Relaxed point defects in In2AlGa3As6 (P1)

Each is one defect in a periodic cell, named by the atoms that it adds and removes. Nearby atoms may have rearranged, and its site needn't be the most stable one. Unless it was free, the lattice is the bulk crystal's, which may come from another functional.

Ga in place of one As atom (Al8As47Ga25In16, charge -2), relaxed in r2SCAN+rVV10:
96
Lattice="7.0641 12.2452 -0.0037 -14.1412 0.0026 0.0024 7.0683 -0.004 13.4375" pbc="T T T"
In -7.639 1.08 0.04
In -0.581 1.051 0.018
Al -11.194 3.042 0.019
Al -4.145 3.018 0.019
Ga -0.549 5.101 0.007
In 2.959 7.14 0.039
In -4.165 7.174 0.046
Al -7.651 9.134 0.013
Al -0.589 9.143 -0.001
Ga -4.07 11.227 0.011
Ga 2.993 11.212 0.008
Ga -7.6 5.098 0.078
Ga -7.483 5.101 2.441
As -4.207 2.907 2.48
As 2.86 2.965 2.474
As -0.488 5.104 2.475
As -0.657 9.057 2.454
As 6.417 9.094 2.47
As -4.008 11.234 2.475
As 3.059 11.218 2.472
As -0.648 1.138 2.644
As -7.706 1.105 2.663
As 2.866 7.226 2.661
As -4.209 7.292 2.67
Ga -10.049 1.038 3.343
Ga -2.973 1.012 3.348
In -2.98 5.067 3.345
In 4.279 5.063 3.324
Ga -2.919 9.223 3.345
Ga 4.133 9.198 3.343
Ga 0.605 3.098 3.358
Ga -6.514 3.158 3.354
Ga -6.583 7.08 3.35
Ga 0.548 7.141 3.355
In 0.592 11.17 3.362
In 7.666 11.2 3.361
As -10.118 1.02 5.821
As -3.055 1.007 5.82
As -6.389 3.153 5.84
As 0.675 3.175 5.826
As 0.477 7.135 5.825
As -6.59 7.156 5.842
As -2.862 9.301 5.815
As 4.213 9.289 5.819
As -2.878 4.982 5.989
As 4.195 4.979 5.993
As 0.669 11.104 5.999
As 7.742 11.103 5.998
In -0.588 1.046 6.714
In -7.65 1.055 6.739
Al -4.134 3.014 6.727
Al 2.957 3.033 6.72
Ga -7.607 5.098 6.71
Ga -0.549 5.098 6.723
In -4.138 7.178 6.721
In 2.957 7.155 6.718
Al -0.595 9.146 6.716
Al 6.484 9.139 6.739
Ga -4.067 11.229 6.72
Ga 3.001 11.212 6.72
As -4.198 2.933 9.183
As 2.873 2.936 9.177
As -0.471 5.098 9.186
As 6.595 5.1 9.189
As -0.676 9.069 9.172
As 6.395 9.07 9.201
As 3.059 11.225 9.193
As 10.13 11.222 9.19
As -0.664 1.124 9.34
As -4.193 7.257 9.348
As 2.875 7.256 9.345
As -7.734 1.124 9.371
Ga -2.984 1.016 10.104
Ga 4.078 1.014 10.101
Ga -6.472 3.095 10.089
Ga 0.606 3.076 10.086
In -2.952 5.064 10.094
In 4.126 5.065 10.098
Ga 7.619 7.134 10.086
Ga 0.55 7.151 10.083
Ga -2.942 9.213 10.1
Ga 4.123 9.214 10.104
In 0.59 11.184 10.098
In 7.66 11.193 10.099
As 0.669 3.179 12.514
As 7.74 3.171 12.547
As 0.463 7.126 12.514
As 7.558 7.128 12.548
As -3.045 1.018 12.564
As 4.017 1.007 12.561
As 4.198 9.282 12.56
As 11.275 9.278 12.557
As -2.856 4.975 12.688
As 4.184 4.986 12.726
As 0.666 11.105 12.719
As 7.728 11.112 12.719
